Relaxed crystal structures

Rb2FeO3 (P21/m), relaxed in r2SCAN+U:
{"group": "P2_1/m", "cell": {"a": 6.357, "b": 3.751, "c": 8.819, "beta": 104.37}, "sites": [["Rb", "2e", 0.1366, 0.25, 0.1575], ["Rb", "2e", 0.7437, 0.25, 0.4632], ["Fe", "2e", 0.3935, 0.25, 0.8639], ["O", "2e", 0.1302, 0.25, 0.7423], ["O", "2e", 0.5376, 0.25, 0.7158], ["O", "2e", 0.637, 0.25, 0.0438]]}

Rb2GeO3 (P-1), relaxed in r2SCAN+U:
{"group": "P-1", "cell": {"a": 6.216, "b": 4.885, "c": 8.065, "alpha": 95.39, "beta": 110.73, "gamma": 87.84}, "sites": [["Rb", "2i", 0.1412, 0.2339, 0.1674], ["Rb", "2i", 0.7434, 0.2227, 0.4622], ["Ge", "2i", 0.3905, 0.3346, 0.8527], ["O", "2i", 0.1045, 0.2529, 0.7943], ["O", "2i", 0.5086, 0.2603, 0.6898], ["O", "2i", 0.5744, 0.2875, 0.0811]]}
